MgScCH (P4/mmm)

This crystal was built from MgAlCH (P4/mmm; itself a randomly generated crystal) by replacing Al by Sc.

Method
VASP relaxed the cell in PBEsol, with PBE PAW potentials (H, C, Mg, Sc_sv), a 520 eV cutoff, Gaussian smearing of 0.1 eV. A copy was also relaxed with the machine-learned potential SevenNet-l3i5.

Computing times, on virtual CPUs of a shared server
Method | k-points | One run
PBEsol (VASP) | 12×12×9 | not given
rSCAN (GPAW) | 12×12×9 | 3.3 min on 2 CPUs
SevenNet-l3i5 | n/a | under 1 s on 1 CPU
One run is the wall time to compute the 4-atom cell from scratch, at fixed geometry with those k-points, plus any analysis of its bands, orbitals and charges, which differs between methods.

The density of states is a broadened average over interpolated bands, and can be 20% or more from the value at the Fermi level itself. The formation energy's elemental references include diamond-cubic C.

Structure
The crystal is tetragonal, P4/mmm (No. 123), with a = 3.262 Å, c = 4.308 Å. Its sites are H 1b (0, 0, 1/2); C 1c (1/2, 1/2, 0); Mg 1d (1/2, 1/2, 1/2); Sc 1a (0, 0, 0).

Stability
At 0 K, PBEsol finds no imaginary vibration at the zone centre, though SevenNet-l3i5 finds it unstable, with imaginary vibration at the zone centre (down to 59i cm⁻¹).

Properties
Property | PBEsol | SevenNet-l3i5
Formation energy (eV/atom) | −0.357 | −0.333
Volume per atom (Å³) | 11.46 | 11.50
Bulk modulus (GPa) | 121 | 120
Density of states at E_F (states/eV per atom) | 0.14 | n/a
Shear modulus (GPa) | 97 | 87
Highest phonon at Γ (cm⁻¹) | 1119 | 862

It has no band gap in PBEsol, and the states at the Fermi level are mainly Sc d and C p.